Relaxed structures from a DFT study of interstitial N in In3AlAs4 (P-43m)

They can include metastable forms and reference structures, such as a clean host or a free molecule. Learned potentials proposed many of the starting structures, and made any amorphous part.

A periodic cell (Al6As24In18N, charge -3), relaxed in r2SCAN+rVV10:
49
Lattice="-5.9727 -5.9727 5.9727 -5.9727 5.9727 5.9727 -5.9727 0 -11.9455" pbc="T T T"
As -7.402 1.415 -7.494
As -10.432 -1.534 -7.298
Al -11.921 -0.051 -5.987
Al -5.959 0.024 -6.039
In -8.972 2.87 -6.008
In -8.747 -3.237 -5.768
As -10.722 -4.563 -4.581
As -7.408 -1.26 -4.576
As -4.507 1.412 -4.591
As -10.539 1.399 -4.547
In -11.91 -2.91 -2.956
In -3.064 -0.096 -3.021
In -5.952 2.886 -2.996
In -11.905 3.067 -3.047
In -9.008 -0.034 -2.933
As -13.367 1.447 -1.653
As -4.686 -1.531 -1.539
As -10.435 4.654 -1.546
As -16.476 -1.428 -1.424
As -7.387 1.401 -1.413
As -10.652 -1.295 -1.302
In -8.947 3.043 -0.086
In -9.001 -2.915 -0.036
Al -5.952 -0.043 -0.014
Al -0.106 -0.005 -0.045
Al -12.36 0.403 0.402
As -13.389 -1.649 1.42
As -7.355 -1.47 1.445
As -10.306 1.44 1.422
As -4.538 1.395 1.432
As -7.382 4.493 1.449
N -13.433 1.465 1.465
In -14.727 0.206 2.737
In -12.177 2.75 2.739
In -5.924 -2.986 3.027
In -3.015 -0.085 2.998
In -8.881 -0.019 2.989
In -5.957 2.955 3.008
As -7.465 -4.583 4.444
As -10.537 -1.428 4.52
As -7.382 1.412 4.581
As -13.38 1.415 4.702
In -8.981 -3.033 5.922
In -9.047 2.978 5.894
Al -11.963 -0.011 6.03
As -7.419 -1.482 7.338
As -7.471 4.503 7.323
As -10.522 1.412 7.401
In -8.948 -0.031 8.878

A periodic cell (Al6As24In18N, charge -1), relaxed in r2SCAN+rVV10:
49
Lattice="-5.9727 -5.9727 5.9727 -5.9727 5.9727 5.9727 -5.9727 0 -11.9455" pbc="T T T"
As -7.4 1.365 -7.478
In -8.966 -2.931 -6.034
Al -6.018 -0.038 -5.96
In -9.02 2.792 -6.042
As -10.579 -4.416 -4.596
As -4.493 1.346 -4.572
As -7.481 -1.401 -4.492
As -10.611 1.345 -4.542
In -11.989 -2.919 -2.963
In -5.938 -2.924 -3.004
In -2.923 -0.027 -3.013
In -14.895 0.07 -2.978
In -5.902 2.814 -2.961
In -11.842 3.123 -3.042
In -9.07 -0.017 -2.896
As -13.338 1.601 -1.534
As -10.463 4.733 -1.498
As -7.362 -4.431 -1.397
As -16.424 -1.4 -1.41
As -4.519 -1.38 -1.427
As -7.418 1.367 -1.377
As -10.689 -1.366 -1.284
In -8.915 3.123 -0.12
In -9.022 -2.948 -0.001
Al -5.997 -0.026 0.035
Al -12.098 0.246 0.125
N -13.325 -0.26 1.301
As -7.435 -1.439 1.444
As -4.553 1.442 1.404
As -10.443 1.606 1.365
As -7.324 4.553 1.399
As -13.818 -1.976 1.852
In -14.806 0.297 2.832
In -2.973 -0.022 2.894
In -8.991 0.073 2.912
In -5.973 -2.973 2.97
In -5.919 3.02 2.996
As -7.398 -4.518 4.519
As -10.541 -1.396 4.462
As -4.561 -1.376 4.491
As -7.404 1.445 4.497
Al -5.959 -5.932 5.944
In -9.009 -2.966 5.915
Al -11.928 0.036 5.944
In -8.952 2.987 5.931
Al -6.04 -0.026 5.952
As -7.377 4.555 7.313
As -7.47 -1.431 7.379
As -10.502 1.451 7.387

A periodic cell (Al6As24In18N, charge +1), relaxed in r2SCAN+rVV10:
49
Lattice="-5.9727 -5.9727 5.9727 -5.9727 5.9727 5.9727 -5.9727 0 -11.9455" pbc="T T T"
As -7.364 1.358 -7.528
In -8.803 -2.91 -6.115
Al -5.955 -0.003 -6.036
In -8.786 2.9 -5.967
As -10.152 -4.716 -4.762
As -7.369 -1.39 -4.568
As -10.465 1.435 -4.6
As -4.588 1.458 -4.611
In -11.874 -3.193 -3.218
In -11.835 3.067 -3.093
In -8.957 -0.004 -2.999
In -3.159 -0.017 -3.038
In -14.783 0.063 -3.029
As -10.533 -1.535 -1.575
As -13.218 1.485 -1.521
As -4.642 -1.4 -1.388
As -7.414 1.438 -1.434
As -10.456 4.555 -1.449
As -16.19 -1.249 -1.24
Al -11.899 -0.048 -0.083
In -8.976 -2.954 -0.023
N -16.864 -0.024 0.042
Al -0.73 -0.017 0.013
In -8.963 2.959 0.021
Al -6.043 0.056 0.079
As -13.272 -1.46 1.41
As -10.528 1.399 1.41
As -1.722 -1.557 1.531
As -7.433 -1.439 1.469
As -7.468 4.555 1.491
As -4.687 1.567 1.576
In -11.906 -3 3.007
In -6.027 -3.02 3.038
In -14.775 -0.07 3.032
In -8.96 0.028 3.004
In -3.168 0.027 3.033
In -11.959 2.984 2.961
In -6.033 3.204 3.228
As -7.714 -4.434 4.488
As -4.617 -1.46 4.591
As -10.585 -1.35 4.554
As -13.359 1.468 4.575
As -7.449 1.472 4.61
In -9.147 -2.897 6.045
Al -12.025 -0.003 6.023
Al -6.002 0.01 5.994
In -9.176 2.894 5.977
As -7.383 -1.49 7.376
As -10.601 1.344 7.497

A periodic cell (Al6As24In18N, charge +3), relaxed in r2SCAN+rVV10:
49
Lattice="-5.9727 -5.9727 5.9727 -5.9727 5.9727 5.9727 -5.9727 0 -11.9455" pbc="T T T"
As -7.386 1.357 -7.533
In -8.734 -2.883 -6.141
Al -5.965 0.018 -6.024
In -8.729 2.879 -5.915
As -10.167 -4.754 -4.782
As -7.361 -1.39 -4.552
As -10.496 1.456 -4.615
As -4.602 1.491 -4.629
In -11.897 -3.192 -3.207
In -14.705 0.087 -3.053
In -11.842 3.096 -3.105
In -8.961 0.003 -3.015
In -3.188 -0.007 -3.048
In -5.931 2.94 -2.92
As -10.519 -1.543 -1.596
As -13.189 1.463 -1.492
As -4.633 -1.4 -1.377
As -7.444 1.429 -1.429
As -10.478 4.57 -1.447
As -16.234 -1.238 -1.226
Al -11.821 -0.045 -0.087
In -8.957 -2.947 -0.031
N -16.891 -0.008 0.013
Al -0.801 -0.005 0.009
In -8.952 2.977 0.027
Al -6.05 0.046 0.074
As -13.241 -1.44 1.387
As -10.51 1.416 1.412
As -7.422 -1.451 1.468
As -7.479 4.584 1.487
As -1.737 -1.543 1.56
As -4.708 1.563 1.577
In -6.034 -3.033 3.032
In -8.948 0.024 2.98
In -3.21 0.038 3.048
In -11.932 2.987 2.971
In -14.699 -0.137 3.08
In -6.1 3.178 3.199
As -7.734 -4.427 4.47
As -10.587 -1.336 4.53
As -4.63 -1.503 4.614
As -13.343 1.478 4.571
As -7.465 1.451 4.619
In -9.174 -2.904 6.032
Al -12.002 -0.004 6.026
Al -6.007 0.008 5.984
In -9.166 2.896 5.983
As -7.387 -1.514 7.36
As -10.584 1.327 7.53

A periodic cell (Al6As24In18N, charge -2, atomic moments summing to 0.6 μB), relaxed in r2SCAN+rVV10:
49
Lattice="-5.9727 -5.9727 5.9727 -5.9727 5.9727 5.9727 -5.9727 0 -11.9455" pbc="T T T"
As -7.393 1.407 -7.504
As -10.436 -1.525 -7.317
Al -5.955 0.033 -6.035
In -8.971 2.866 -6.023
In -8.73 -3.162 -5.817
As -10.622 -4.562 -4.585
As -7.411 -1.247 -4.56
As -10.544 1.399 -4.559
As -4.513 1.413 -4.575
In -11.902 3.064 -3.052
In -11.884 -2.928 -2.965
In -3.047 -0.086 -3.015
In -5.973 2.877 -2.981
In -9.037 -0.026 -2.925
As -13.368 1.441 -1.647
As -4.664 -1.521 -1.525
As -10.45 4.652 -1.538
As -7.424 1.4 -1.396
As -10.659 -1.308 -1.303
Al -0.048 -0.012 -0.055
In -8.981 3.05 -0.074
In -9.016 -2.91 -0.021
Al -5.976 -0.043 -0.011
Al -12.361 0.368 0.369
As -13.39 -1.654 1.41
As -10.38 1.439 1.43
As -4.541 1.384 1.42
As -7.394 4.498 1.436
As -7.38 -1.455 1.453
N -13.408 1.471 1.462
In -14.709 0.157 2.783
In -12.17 2.827 2.803
In -5.933 -2.988 3.02
In -3.009 -0.085 2.982
In -8.928 -0.029 3.007
In -5.964 2.947 2.984
As -7.441 -4.589 4.465
As -10.549 -1.45 4.532
As -4.526 4.524 4.527
As -7.391 1.405 4.558
As -13.392 1.427 4.695
In -8.973 -3.04 5.929
In -9.025 2.974 5.901
Al -5.955 -0.053 5.95
Al -11.956 -0.012 6.02
As -7.407 -1.492 7.344
As -7.444 4.521 7.316
As -10.518 1.414 7.397
In -8.952 -0.042 8.877

A periodic cell (Al6As24In18N, atomic moments summing to 0.5 μB), relaxed in r2SCAN+rVV10:
49
Lattice="-5.9727 -5.9727 5.9727 -5.9727 5.9727 5.9727 -5.9727 0 -11.9455" pbc="T T T"
As -7.398 1.414 -7.454
In -9.183 2.765 -6.102
In -8.981 -2.897 -6.033
Al -5.965 -0.004 -6.009
As -10.569 -4.41 -4.594
As -4.497 1.384 -4.575
As -7.43 -1.384 -4.542
As -10.645 1.319 -4.521
In -11.972 -2.896 -2.954
In -5.929 -2.891 -2.999
In -2.932 -0.004 -3.006
In -14.891 0.07 -2.991
In -11.89 3.094 -3.038
In -9.027 -0.022 -2.933
In -5.838 2.771 -2.817
As -10.403 4.69 -1.568
As -13.365 1.59 -1.5
As -7.359 -4.424 -1.423
As -16.468 -1.365 -1.437
As -4.518 -1.363 -1.419
As -10.662 -1.332 -1.299
As -7.431 1.342 -1.342
In -8.923 3.099 -0.088
In -9.013 -2.928 -0.016
Al -5.987 -0.037 0.064
Al -12.099 0.241 0.131
N -13.326 -0.39 1.287
As -4.56 1.455 1.42
As -10.466 1.594 1.386
As -7.355 4.577 1.393
As -7.428 -1.452 1.454
As -13.678 -2.113 1.712
In -14.801 0.295 2.818
In -2.973 0.01 2.914
In -8.975 0.073 2.909
In -5.967 -2.979 2.984
In -5.955 3.031 2.98
As -7.406 -4.51 4.529
As -10.517 -1.371 4.492
As -4.567 -1.359 4.489
As -7.414 1.458 4.501
In -9.005 -2.97 5.938
Al -11.936 0.049 5.949
Al -6.062 -0.032 5.939
In -8.961 3 5.937
Al -5.981 -5.924 5.961
As -7.394 4.565 7.336
As -7.465 -1.435 7.384
As -10.505 1.458 7.389

A periodic cell (Al6As24In18N, charge +2, atomic moments summing to 0.6 μB), relaxed in r2SCAN+rVV10:
49
Lattice="-5.9727 -5.9727 5.9727 -5.9727 5.9727 5.9727 -5.9727 0 -11.9455" pbc="T T T"
As -7.38 1.359 -7.53
In -8.768 -2.9 -6.129
Al -5.965 0.008 -6.027
In -8.755 2.895 -5.935
As -10.166 -4.728 -4.759
As -7.368 -1.395 -4.556
As -10.48 1.446 -4.607
As -4.595 1.468 -4.616
In -11.894 -3.181 -3.201
In -11.836 3.079 -3.095
In -8.96 0.002 -3.006
In -3.171 -0.018 -3.042
In -14.74 0.083 -3.044
In -5.933 2.952 -2.944
As -10.523 -1.535 -1.581
As -13.201 1.475 -1.504
As -4.637 -1.403 -1.381
As -7.43 1.434 -1.431
As -10.47 4.566 -1.446
As -16.215 -1.243 -1.237
Al -11.859 -0.046 -0.081
In -8.97 -2.955 -0.024
N -16.878 -0.007 0.024
Al -0.769 -0.009 0.002
In -8.96 2.969 0.022
Al -6.048 0.05 0.074
As -13.249 -1.453 1.403
As -10.517 1.408 1.411
As -1.721 -1.547 1.542
As -7.43 -1.444 1.466
As -7.472 4.567 1.485
As -4.696 1.562 1.574
In -6.025 -3.021 3.028
In -8.955 0.024 2.993
In -3.188 0.03 3.039
In -11.945 2.983 2.967
In -14.735 -0.108 3.054
In -6.072 3.183 3.208
As -7.719 -4.425 4.47
As -10.584 -1.348 4.541
As -4.621 -1.481 4.602
As -13.353 1.472 4.573
As -7.457 1.459 4.615
In -9.16 -2.904 6.038
Al -12.013 -0.007 6.02
Al -6.003 0.01 5.989
In -9.168 2.895 5.98
As -7.388 -1.5 7.367
As -10.592 1.335 7.509

A periodic cell (Al6As24In18N, charge +2, atomic moments summing to 0.6 μB), relaxed in r2SCAN+rVV10:
49
Lattice="-5.9727 -5.9727 5.9727 -5.9727 5.9727 5.9727 -5.9727 0 -11.9455" pbc="T T T"
As -7.445 1.411 -7.426
In -8.628 -2.774 -6.31
In -9.027 3.03 -6.064
Al -5.993 0.085 -5.939
N -11.142 -4.737 -4.658
As -10.471 1.41 -4.603
As -7.369 -1.387 -4.514
As -4.596 1.526 -4.53
As -9.378 -4.712 -4.444
In -12.018 -3.206 -3.197
In -11.895 3.057 -3.18
In -14.906 -0.07 -2.962
In -9.014 -0.022 -2.974
In -3.053 0.031 -2.971
As -10.573 -1.587 -1.567
As -13.22 1.407 -1.599
As -7.454 1.438 -1.464
As -4.574 -1.426 -1.431
As -10.63 4.461 -1.324
Al -11.894 -0.032 -0.093
In -8.98 -2.935 0.019
Al -5.997 0.032 -0.009
In -8.97 2.916 0.071
As -7.407 -1.405 1.431
As -1.516 -1.376 1.416
As -13.576 -1.223 1.353
As -10.508 1.329 1.436
As -7.465 4.578 1.442
As -4.611 1.478 1.454
In -6.01 -3.029 2.946
In -11.887 2.971 2.928
In -12.04 -2.902 2.985
In -8.935 -0.025 3.041
In -3.098 -0.001 2.991
In -6.024 3.059 3.024
In -14.633 -0.245 3.672
As -7.462 -4.511 4.523
As -4.613 -1.484 4.548
As -10.574 -1.4 4.549
As -7.396 1.436 4.562
As -13.183 1.553 4.738
In -9.042 -3.003 5.932
Al -5.992 -0.008 5.987
In -8.976 2.986 5.953
Al -6.079 -5.828 6.066
Al -11.864 -0.004 6.108
As -7.427 -1.489 7.347
As -10.432 1.427 7.469
As -10.605 -1.313 10.572

A periodic cell (Al6As24In18N, charge +1), relaxed in r2SCAN+rVV10:
49
Lattice="-5.9727 -5.9727 5.9727 -5.9727 5.9727 5.9727 -5.9727 0 -11.9455" pbc="T T T"
As -7.378 1.416 -7.543
As -10.494 4.523 -7.393
Al -5.756 0.109 -6.217
In -8.931 2.893 -6.052
In -8.878 -2.918 -6.03
As -7.236 -1.313 -4.696
As -10.471 -4.46 -4.6
As -10.509 1.411 -4.603
As -4.52 1.593 -3.704
In -5.992 -2.95 -3.068
In -11.964 -2.932 -3.078
In -8.875 0.007 -3.129
In -11.935 2.978 -3.074
In -14.927 -0.027 -2.964
In -2.91 -0.263 -2.699
As -10.518 -1.346 -1.567
As -10.432 4.488 -1.573
As -7.306 1.418 -1.535
As -13.356 1.456 -1.491
As -4.61 -1.602 -1.293
In -9.143 -3.07 -0.217
Al -11.91 0.052 -0.088
In -8.931 2.964 -0.065
Al -6.047 -0.079 0.012
Al -17.865 0.015 0.008
N -10.692 -4.534 0.509
As -13.382 -1.397 1.273
As -7.582 -1.549 1.385
As -10.5 1.433 1.391
As -4.623 1.383 1.42
As -7.453 4.564 1.418
In -14.922 0.01 2.862
In -3.001 -0.025 2.918
In -6.031 -2.931 3.007
In -8.973 0.011 2.974
In -5.971 3.024 2.969
In -12.064 -2.491 3.191
As -4.543 -1.41 4.515
As -13.388 1.418 4.467
As -7.39 1.433 4.496
As -7.391 -4.534 4.59
As -10.481 -1.225 4.745
Al -5.977 0.001 5.923
In -9.014 -3.029 6.003
In -8.937 2.865 6.042
Al -11.999 0.143 6.086
As -7.443 -1.403 7.341
As -7.396 4.543 7.348
As -10.543 1.458 7.532

A periodic cell (Al6As24In18N, charge +1), relaxed in r2SCAN+rVV10:
49
Lattice="-5.9727 -5.9727 5.9727 -5.9727 5.9727 5.9727 -5.9727 0 -11.9455" pbc="T T T"
As -7.479 1.427 -7.42
In -9.056 -2.975 -5.996
Al -6.07 0.029 -5.961
In -9.055 2.942 -5.986
As -7.57 -1.345 -4.566
As -4.579 1.413 -4.565
As -10.586 -4.506 -4.515
As -10.588 1.413 -4.522
In -6.221 -3.045 -3.183
In -3.008 -0.011 -3.021
In -12.053 2.921 -2.975
In -6.019 2.954 -3.014
In -11.996 -2.941 -2.923
In -9.111 0.003 -2.899
As -4.588 -1.559 -1.607
As -13.515 1.402 -1.431
As -7.452 1.402 -1.401
As -10.66 4.532 -1.416
As -10.674 -1.327 -1.271
In -9.037 -2.977 -0.051
Al -5.951 -0.08 -0.081
In -8.751 3.353 -0.127
Al -0.035 0.008 0.007
Al -12.223 0.095 0.201
N -11.502 1.483 1.199
As -7.298 -1.59 1.336
As -4.549 1.371 1.356
As -7.239 4.72 1.421
As -13.531 -1.512 1.49
As -9.754 1.552 1.49
In -5.945 2.963 2.91
In -5.918 -3.102 2.96
In -15.074 -0.037 2.988
In -3.022 -0.041 2.962
In -8.72 -0.293 3.064
As -7.43 -4.568 4.518
As -10.543 -1.454 4.494
As -4.61 -1.436 4.505
As -13.455 1.404 4.487
As -7.368 1.433 4.504
As -4.598 4.531 4.53
In -8.973 -3.008 5.947
Al -11.865 0.114 5.889
In -8.942 3.004 5.889
Al -6 -0.015 5.97
As -10.422 1.434 7.336
As -7.428 -1.453 7.38
As -7.426 4.529 7.38
In -9.001 -0.066 8.929

A periodic cell (Al6As24In18N, atomic moments summing to 0.6 μB), relaxed in r2SCAN+rVV10:
49
Lattice="-5.9727 -5.9727 5.9727 -5.9727 5.9727 5.9727 -5.9727 0 -11.9455" pbc="T T T"
As -7.688 1.72 -8.078
As -10.476 -1.45 -7.383
As -10.355 4.412 -7.308
N -7.151 1.459 -6.363
In -8.9 -3.017 -5.959
Al -11.853 5.909 -5.975
Al -6.114 0.12 -5.721
In -8.756 2.851 -5.703
As -13.315 4.452 -4.599
As -10.463 -4.569 -4.539
As -10.518 1.383 -4.476
As -7.43 -1.501 -4.419
As -4.49 1.385 -4.366
In -11.826 -2.77 -3.207
In -14.896 -0.056 -2.943
In -9.002 -0.069 -2.9
In -2.927 -0.068 -2.886
In -11.901 3.007 -2.927
As -4.546 -1.468 -1.375
As -13.337 1.407 -1.425
As -7.475 1.464 -1.422
As -10.547 -1.493 -1.333
As -10.645 4.653 -1.301
Al -6.046 -0.003 -0.043
In -9.012 3.043 0.036
In -8.982 -3.069 0.084
Al -11.954 0 0.051
As -4.591 1.41 1.33
As -7.403 -1.462 1.433
As -10.51 1.423 1.458
As -7.371 4.527 1.466
As -13.34 -1.37 1.572
In -3.108 -0.178 2.769
In -5.955 -2.995 3.001
In -8.948 -0.031 2.977
In -5.874 3.001 2.981
In -11.902 -2.978 3.07
In -14.975 0.003 3.11
In -11.938 2.929 3.057
As -7.374 1.453 4.45
As -7.32 -4.59 4.577
As -10.471 -1.42 4.601
As -13.366 1.401 4.624
Al -5.94 0.085 5.88
In -8.904 -3.027 5.964
Al -11.921 -0.013 6.033
In -8.941 2.901 5.965
As -7.392 -1.306 7.264
As -10.482 1.398 7.463

A periodic cell (Al6As24In18N, atomic moments summing to 0.6 μB), relaxed in r2SCAN+rVV10:
49
Lattice="-5.9727 -5.9727 5.9727 -5.9727 5.9727 5.9727 -5.9727 0 -11.9455" pbc="T T T"
As -7.417 1.419 -7.398
In -8.97 -2.997 -5.993
Al -6.007 -0.019 -5.978
In -8.967 2.992 -5.984
As -10.537 -4.535 -4.557
As -7.42 -1.448 -4.56
As -10.527 1.444 -4.563
As -4.595 1.417 -4.547
In -8.962 0.009 -3.027
In -3.002 0.008 -3.003
In -11.948 3.018 -3.027
In -11.88 -3.006 -2.904
As -13.356 1.445 -1.459
As -7.42 1.442 -1.471
As -10.489 -1.399 -1.418
As -4.57 -1.416 -1.447
As -10.532 4.55 -1.443
In -9.002 -3.034 -0.006
Al -6.079 -0.063 -0.033
Al -11.948 0.014 -0.008
Al -0.056 0.024 0.001
In -8.994 2.96 -0.025
As -7.453 4.611 1.327
As -7.469 -1.472 1.413
As -13.39 -1.413 1.4
As -1.459 -1.422 1.403
As -10.51 1.405 1.44
As -4.706 1.301 1.455
In -5.98 3.126 2.854
In -11.958 -2.948 2.967
In -5.978 -2.948 2.97
In -14.946 0.002 2.967
In -8.908 0.009 3.03
In -2.975 0.01 2.952
In -11.938 2.995 2.953
As -7.386 1.618 4.404
As -7.42 -4.522 4.514
As -10.517 -1.418 4.536
As -4.497 -1.422 4.494
As -13.39 1.456 4.495
As -4.603 4.551 4.577
Al -5.914 0.169 5.756
In -9.185 -3.192 5.925
Al -11.96 0.035 5.918
In -8.981 2.993 5.941
N -7.301 -0.867 6.229
As -10.53 1.439 7.382
As -7.802 -1.825 7.662
In -9.063 0.057 9.044

A periodic cell (Al6As24In18N, charge -1), relaxed in r2SCAN+rVV10:
49
Lattice="-5.9727 -5.9727 5.9727 -5.9727 5.9727 5.9727 -5.9727 0 -11.9455" pbc="T T T"
As -7.479 -1.344 -10.393
As -7.458 1.415 -7.337
In -9.062 -2.931 -6.015
Al -6.011 0.004 -5.92
In -9.05 2.955 -5.939
Al -12.152 0.208 -5.631
As -10.57 -4.538 -4.557
As -7.445 -1.439 -4.533
As -4.567 1.436 -4.514
As -13.468 -1.474 -4.416
As -10.48 1.457 -4.345
In -5.951 -2.955 -3.024
In -2.998 -0.002 -2.973
In -12.002 -3.044 -2.945
In -8.935 -0.036 -2.898
In -11.997 3.039 -2.93
As -13.497 1.443 -1.462
As -4.397 -1.575 -1.408
As -10.558 -1.471 -1.413
As -7.331 1.395 -1.419
As -10.538 4.58 -1.402
Al -12.057 -0.01 -0.077
In -8.946 2.97 -0.058
In -8.964 -3.05 -0.038
Al -5.874 -0.076 -0.031
Al -0.081 -0.005 0.035
As -7.436 -1.448 1.331
As -10.64 1.468 1.262
As -4.496 1.474 1.319
As -7.464 4.662 1.291
As -13.435 -1.434 1.411
In -9.109 0.046 2.78
In -6.03 3.092 2.759
In -14.99 0.002 2.95
In -11.966 -2.945 2.983
In -6.003 -2.854 3.019
In -3.14 0.061 3.074
As -7.023 1.024 3.885
As -13.389 1.445 4.438
As -7.384 -4.529 4.503
As -10.512 -1.366 4.502
As -4.686 4.474 4.583
As -4.73 -1.27 4.712
N -7.276 1.495 5.674
In -8.919 -2.946 5.896
Al -11.96 0.082 5.899
In -8.815 2.843 6.159
As -10.608 1.454 7.449
In -9.117 -0.043 9.008

A periodic cell (Al6As24In18N, charge -1), relaxed in r2SCAN+rVV10:
49
Lattice="-5.9727 -5.9727 5.9727 -5.9727 5.9727 5.9727 -5.9727 0 -11.9455" pbc="T T T"
As -7.438 1.422 -7.472
As -10.498 -1.467 -7.384
Al -11.94 -0.032 -5.973
Al -5.965 0.062 -6.048
In -8.967 2.963 -6.004
In -8.795 -2.858 -5.938
N -11.575 -4.455 -5.499
As -10.52 1.42 -4.554
As -13.351 -1.446 -4.515
As -7.277 -1.313 -4.507
As -10.297 -4.154 -4.292
In -3.175 -0.075 -3.181
In -8.958 0.018 -3
In -11.988 2.94 -2.998
In -5.997 -2.99 -2.936
In -11.913 -2.83 -2.797
As -4.549 -1.454 -1.417
As -13.409 1.407 -1.418
As -7.385 1.424 -1.444
As -10.547 4.5 -1.439
As -10.457 -1.293 -1.29
Al -0.212 -0.005 -0.182
In -8.878 -2.943 0.015
Al -5.961 0.001 -0.004
In -8.968 2.948 -0.021
Al -11.964 0.061 0.078
As -10.563 -4.462 1.318
As -13.389 -1.447 1.43
As -4.529 1.428 1.4
As -7.419 4.5 1.401
As -7.331 -1.428 1.471
As -10.521 1.457 1.489
In -3.017 -0.058 2.928
In -11.929 -2.968 3.001
In -14.972 -0.035 2.977
In -8.97 -0.043 2.986
In -5.97 2.948 2.971
In -5.979 -3.069 3.073
As -7.623 -4.654 4.302
As -7.402 1.39 4.528
As -4.588 4.507 4.539
As -10.479 -1.466 4.591
As -13.396 1.386 4.55
In -8.832 -3.074 5.967
Al -11.948 -0.025 5.972
In -8.969 2.921 5.974
As -10.541 1.405 7.411
As -7.424 4.478 7.368
In -9 -0.045 8.957

A periodic cell (Al12As48In36N, charge +2, atomic moments summing to 0.6 μB), relaxed in r2SCAN+rVV10:
97
Lattice="5.9727 11.9455 5.9727 5.9727 5.9727 -11.9455 -5.9727 11.9455 -5.9727" pbc="T T T"
As 1.44 16.479 -13.424
As 4.521 25.341 -13.34
In 3.016 14.907 -12.002
Al 0.019 17.904 -11.986
In 2.962 20.902 -11.984
Al 5.952 23.882 -11.945
As 4.549 10.462 -10.584
As 1.461 13.363 -10.555
As -1.399 16.469 -10.553
As 4.52 16.48 -10.552
As 7.301 19.378 -10.561
As 1.423 19.338 -10.547
As 4.486 22.476 -10.538
As 7.381 25.326 -10.53
In 5.982 8.773 -9.174
In 3.016 11.91 -9.001
In -2.852 12.05 -9.032
In 5.93 14.895 -9.007
In 0.11 14.994 -9.002
In 2.991 17.928 -8.989
In 8.787 17.898 -9.037
In -0.002 20.888 -8.98
In 5.897 20.917 -8.967
In 2.951 23.901 -8.963
In 8.95 23.898 -8.96
In 5.966 26.894 -8.993
As 7.374 10.399 -7.556
As 4.562 7.337 -7.484
As 10.263 19.451 -7.522
As 1.463 10.489 -7.439
As 4.538 13.335 -7.432
As -1.285 13.384 -7.435
As 1.456 16.545 -7.366
As 7.313 16.466 -7.426
As 4.503 19.354 -7.392
As 1.4 22.457 -7.41
As 7.316 22.518 -7.445
As 4.513 25.347 -7.429
Al 5.933 11.819 -6.066
In -2.806 15.016 -6.089
In 3.017 8.907 -6.035
N -4.907 11.927 -5.963
Al 0.09 11.918 -5.977
In 8.769 14.823 -6.001
In 3.001 14.912 -6.001
Al 5.91 17.899 -5.981
Al 11.207 17.904 -5.994
In 2.945 20.913 -5.968
In 8.8 20.98 -5.972
Al 5.938 23.939 -5.998
In -2.833 8.864 -5.872
Al 0.033 17.993 -5.923
As -4.215 13.181 -4.745
As 1.48 7.337 -4.592
As 4.518 10.462 -4.576
As 7.28 13.259 -4.573
As 7.334 19.341 -4.563
As 4.553 22.451 -4.578
As -1.283 10.461 -4.52
As 1.461 13.371 -4.548
As 10.237 16.361 -4.469
As -1.376 16.522 -4.52
As 4.498 16.487 -4.539
As 1.389 19.48 -4.421
In 3.041 5.955 -3.01
In 0.131 8.888 -2.972
In 3.007 11.921 -3.002
In 0.042 14.926 -2.991
In 5.904 14.881 -3.011
In 2.954 17.936 -2.987
In 5.955 20.909 -2.984
In -2.819 11.839 -2.941
In 8.8 17.916 -2.923
In -0.033 21.079 -2.801
As 1.461 4.519 -1.454
As -1.387 7.372 -1.459
As 4.559 7.397 -1.423
As 1.473 10.502 -1.415
As 4.52 13.347 -1.406
As -1.403 13.39 -1.429
As 7.321 16.418 -1.412
As 1.424 16.502 -1.422
As 4.575 19.298 -1.438
As 1.74 22.626 -1.231
Al 0.023 5.938 -0.024
In 3.016 8.941 0.026
Al -0.009 11.916 -0.029
Al 5.961 11.927 0.009
In 2.964 14.92 0.003
In 8.947 14.928 -0.002
Al 5.956 17.859 0.026
As 1.426 7.381 1.406
As 7.39 13.359 1.435
As 4.526 10.549 1.478
As 4.509 16.466 1.453
In 2.992 5.981 2.976
In 5.979 14.917 2.989
